Relaxed structures from a DFT study of CCC adsorbed on Si-terminated IrSi(011) (axes b < a < c)

They can include metastable forms and reference structures, such as a clean host or a free molecule. Learned potentials proposed many of the starting structures, and made any amorphous part.

A slab (C3Ir48Si48), relaxed in rev-vdW-DF2 with the first 48 atoms held:
99
Lattice="13.176 0 0 -5.5698 11.9409 0 0 0 22.5" pbc="T T F"
Si 6.923 2.416 6
Si -0.296 2.818 6
Si 2.237 5.401 6
Si 8.194 5.803 6
Si -2.449 8.386 6
Si 3.507 8.788 6
Si 6.04 11.371 6
Si -1.179 11.774 6
Ir 0.398 0.6 6.788
Ir 4.62 2.107 6.788
Ir 8.888 3.585 6.788
Ir -0.066 5.092 6.788
Ir 4.201 6.571 6.788
Ir 8.423 8.078 6.788
Ir -0.485 9.556 6.788
Ir 3.737 11.063 6.788
Ir 6.696 0.194 7.05
Ir 10.963 1.672 7.05
Ir 2.009 3.179 7.05
Ir 6.277 4.657 7.05
Ir -2.677 6.164 7.05
Ir 1.59 7.643 7.05
Ir 5.812 9.15 7.05
Ir -3.096 10.628 7.05
Si 2.703 0.961 7.837
Si 8.66 1.364 7.837
Si 11.193 3.947 7.837
Si 3.973 4.349 7.837
Si 6.506 6.932 7.837
Si -0.713 7.334 7.837
Si 1.82 9.917 7.837
Si 7.777 10.319 7.837
Si 12.434 0.724 8.916
Si 5.215 1.126 8.916
Si 7.747 3.709 8.916
Si 0.528 4.111 8.916
Si 3.061 6.694 8.916
Si 9.018 7.096 8.916
Si -1.625 9.68 8.916
Si 4.331 10.082 8.916
Ir 10.131 0.415 9.704
Ir 1.222 1.894 9.704
Ir 5.444 3.401 9.704
Ir 9.712 4.879 9.704
Ir 0.758 6.386 9.704
Ir 5.025 7.864 9.704
Ir -3.929 9.371 9.704
Ir 0.339 10.849 9.704
Ir 7.521 1.509 9.905
Ir -1.382 2.968 9.908
Ir 2.836 4.485 9.916
Ir 7.114 5.956 9.915
Ir -1.85 7.469 9.911
Ir 6.637 10.453 9.906
Ir -2.263 11.921 9.923
Ir 2.444 8.983 9.976
Si 3.513 2.263 10.723
Si -1.177 5.247 10.726
Si 4.826 5.612 10.729
Si 7.358 8.224 10.726
Si 0.122 8.62 10.74
Si 2.607 11.271 10.74
Si 9.497 2.649 10.755
Si -4.535 11.586 10.755
Si 3.87 7.987 11.845
Si 5.196 11.459 11.774
Si 0.067 2.066 11.871
Si 6.126 2.418 11.885
Si 8.578 5.064 11.889
Si 1.426 5.43 11.883
Si -3.265 8.443 11.873
Si -0.801 11.048 11.89
Ir 5.901 9.161 12.5
Ir 6.871 0.218 12.594
Ir 10.939 1.821 12.57
Ir 2.122 3.198 12.556
Ir 6.269 4.761 12.564
Ir -2.555 6.218 12.558
Ir 1.561 7.757 12.582
Ir -3.139 10.739 12.641
Ir 3.289 10.131 12.744
Ir 4.16 1.281 12.764
Ir 8.35 2.831 12.822
Ir -0.522 4.276 12.773
Ir 3.672 5.8 12.789
Ir 7.985 7.286 12.79
Ir -1.024 8.817 12.794
Ir 7.426 11.776 12.774
Si 1.808 0.991 13.445
Si 4.387 3.546 13.4
Si 10.329 4.001 13.422
Si -0.303 6.554 13.4
Si 5.681 6.928 13.4
Si 0.956 9.971 13.449
Si 9.076 0.612 13.603
Si 8.293 9.486 13.719
C 6.707 10.278 14.256
C 4.19 11.026 14.432
C 5.422 10.543 14.508

A slab (C3Ir48Si48), relaxed in rev-vdW-DF2 with the first 48 atoms held:
99
Lattice="13.176 0 0 -5.5698 11.9409 0 0 0 22.5" pbc="T T F"
Si 6.923 2.416 6
Si -0.296 2.818 6
Si 2.237 5.401 6
Si 8.194 5.803 6
Si -2.449 8.386 6
Si 3.507 8.788 6
Si 6.04 11.371 6
Si -1.179 11.774 6
Ir 0.398 0.6 6.788
Ir 4.62 2.107 6.788
Ir 8.888 3.585 6.788
Ir -0.066 5.092 6.788
Ir 4.201 6.571 6.788
Ir 8.423 8.078 6.788
Ir -0.485 9.556 6.788
Ir 3.737 11.063 6.788
Ir 6.696 0.194 7.05
Ir 10.963 1.672 7.05
Ir 2.009 3.179 7.05
Ir 6.277 4.657 7.05
Ir -2.677 6.164 7.05
Ir 1.59 7.643 7.05
Ir 5.812 9.15 7.05
Ir -3.096 10.628 7.05
Si 2.703 0.961 7.837
Si 8.66 1.364 7.837
Si 11.193 3.947 7.837
Si 3.973 4.349 7.837
Si 6.506 6.932 7.837
Si -0.713 7.334 7.837
Si 1.82 9.917 7.837
Si 7.777 10.319 7.837
Si 12.434 0.724 8.916
Si 5.215 1.126 8.916
Si 7.747 3.709 8.916
Si 0.528 4.111 8.916
Si 3.061 6.694 8.916
Si 9.018 7.096 8.916
Si -1.625 9.68 8.916
Si 4.331 10.082 8.916
Ir 10.131 0.415 9.704
Ir 1.222 1.894 9.704
Ir 5.444 3.401 9.704
Ir 9.712 4.879 9.704
Ir 0.758 6.386 9.704
Ir 5.025 7.864 9.704
Ir -3.929 9.371 9.704
Ir 0.339 10.849 9.704
Ir -1.376 2.972 9.911
Ir 2.835 4.487 9.922
Ir 7.112 5.963 9.919
Ir -1.851 7.467 9.906
Ir 2.426 8.943 9.914
Ir 6.638 10.463 9.918
Ir -2.258 11.927 9.909
Ir 7.518 1.489 9.955
Si 3.511 2.279 10.733
Si 9.511 2.648 10.718
Si -1.169 5.251 10.732
Si 4.813 5.635 10.74
Si 7.309 8.245 10.734
Si 0.161 8.591 10.733
Si -4.561 11.62 10.735
Si 2.593 11.226 10.78
Si -0.727 11.004 11.786
Si 0.099 2.081 11.875
Si 6.082 2.465 11.863
Si 8.572 5.096 11.881
Si 1.438 5.445 11.891
Si 3.869 8.1 11.891
Si -3.247 8.422 11.868
Si 5.198 11.406 11.897
Ir 10.957 1.787 12.555
Ir 2.112 3.196 12.595
Ir 6.267 4.799 12.575
Ir -2.545 6.202 12.569
Ir 1.581 7.764 12.638
Ir 5.932 9.213 12.571
Ir -3.057 10.751 12.558
Ir 6.739 0.297 12.736
Ir -1.01 8.783 12.727
Ir 4.159 1.34 12.821
Ir 8.35 2.831 12.75
Ir -0.513 4.277 12.778
Ir 3.675 5.835 12.801
Ir 7.985 7.302 12.788
Ir 3.222 10.265 12.821
Ir 7.498 11.803 12.797
Si 9.061 0.601 13.447
Si 4.363 3.607 13.42
Si 10.318 3.987 13.389
Si -0.299 6.554 13.424
Si 5.645 6.998 13.402
Si 8.193 9.583 13.423
Si 1.749 1.069 13.737
Si 0.936 9.916 13.668
C -2.417 11.891 14.293
C 0.174 11.407 14.467
C -1.084 11.82 14.544
